Relaxed structures from a DFT study of gaseous RuS3; name: ruthenium trisulfide

They can include metastable forms and fragments. An ion may have rearranged or come apart. Learned potentials proposed many of the starting structures.

The neutral form of RuS3 (1 Ru and 3 S atoms, singlet), relaxed in ωB97X-D3(BJ):
4
pbc="F F F"
Ru 0 0 0
S -0.606 -1.815 -0.658
S -0.736 1.682 -0.851
S 1.342 0.133 1.508

The cation of RuS3 (1 Ru and 3 S atoms, charge +1, doublet), relaxed in ωB97X-D3(BJ):
4
pbc="F F F"
Ru -0.279 0.039 0.913
S -0.688 -1.044 -1.009
S -0.742 0.897 -1.108
S 1.709 0.108 1.203

The anion of RuS3 (1 Ru and 3 S atoms, charge -1, doublet), relaxed in ωB97X-D3(BJ):
4
pbc="F F F"
Ru 0.026 0.002 0.029
S -0.628 -1.825 -0.716
S -0.782 1.688 -0.882
S 1.384 0.135 1.569
